Relaxed point defects in CaPbTe2 (R-3m)

Each is one defect in a periodic cell, named by the atoms that it adds and removes. Nearby atoms may have rearranged, and its site needn't be the most stable one. Unless it was free, the lattice is the bulk crystal's, which may come from another functional.

One Pb vacancy (Ca16Pb15Te32), relaxed in r2SCAN+rVV10:
63
Lattice="9.0796 -5.2421 -7.4742 0 10.4843 -7.4742 18.1593 10.4843 -7.4742" pbc="T T T"
Te 18.159 7.81 -16.758
Te 13.606 7.856 -16.765
Te 22.712 7.856 -16.765
Te 15.843 11.821 -16.758
Te 20.475 11.821 -16.758
Te 18.159 15.742 -16.765
Ca 15.912 9.187 -15.017
Ca 20.406 9.187 -15.017
Ca 18.159 13.079 -15.017
Te 15.877 6.582 -13.154
Te 20.441 6.582 -13.154
Te 13.639 10.459 -13.154
Te 18.159 10.484 -13.172
Te 22.679 10.459 -13.154
Te 15.921 14.411 -13.154
Te 20.397 14.411 -13.154
Te 11.349 6.552 -13.14
Te 24.97 6.552 -13.14
Te 18.159 18.348 -13.14
Pb 18.159 7.85 -11.255
Pb 15.878 11.802 -11.255
Pb 20.441 11.802 -11.255
Pb 15.938 3.847 -11.211
Pb 20.38 3.847 -11.211
Pb 6.798 3.925 -11.167
Pb 11.361 3.925 -11.167
Pb 9.08 7.877 -11.167
Pb 13.619 7.863 -11.211
Pb 11.301 11.879 -11.211
Pb 13.522 15.726 -11.211
Te 9.08 -2.622 -9.283
Te 6.842 1.315 -9.269
Te 11.318 1.315 -9.269
Te 9.08 5.242 -9.251
Te 4.56 5.268 -9.269
Te 13.6 5.268 -9.269
Te 6.798 9.144 -9.269
Te 11.362 9.144 -9.269
Te 2.269 9.174 -9.283
Te 15.89 9.174 -9.283
Ca 6.808 -1.307 -7.474
Ca 11.351 -1.307 -7.474
Ca 4.54 2.621 -7.474
Ca 13.619 2.621 -7.474
Ca 2.272 6.55 -7.474
Ca 15.888 6.55 -7.474
Ca 4.543 10.484 -7.474
Ca 9.08 10.484 -7.474
Ca 13.616 10.484 -7.474
Ca 9.08 2.648 -7.405
Ca 6.833 6.539 -7.405
Ca 11.327 6.539 -7.405
Te 9.08 -0.015 -5.657
Te 6.763 3.905 -5.664
Te 11.396 3.905 -5.664
Te 4.527 7.871 -5.657
Te 9.08 7.917 -5.664
Te 13.633 7.871 -5.657
Pb 4.54 -2.621 -3.737
Pb 6.858 1.395 -3.737
Pb 0 5.242 -3.737
Pb 4.637 5.242 -3.737
Ca 0 0 0
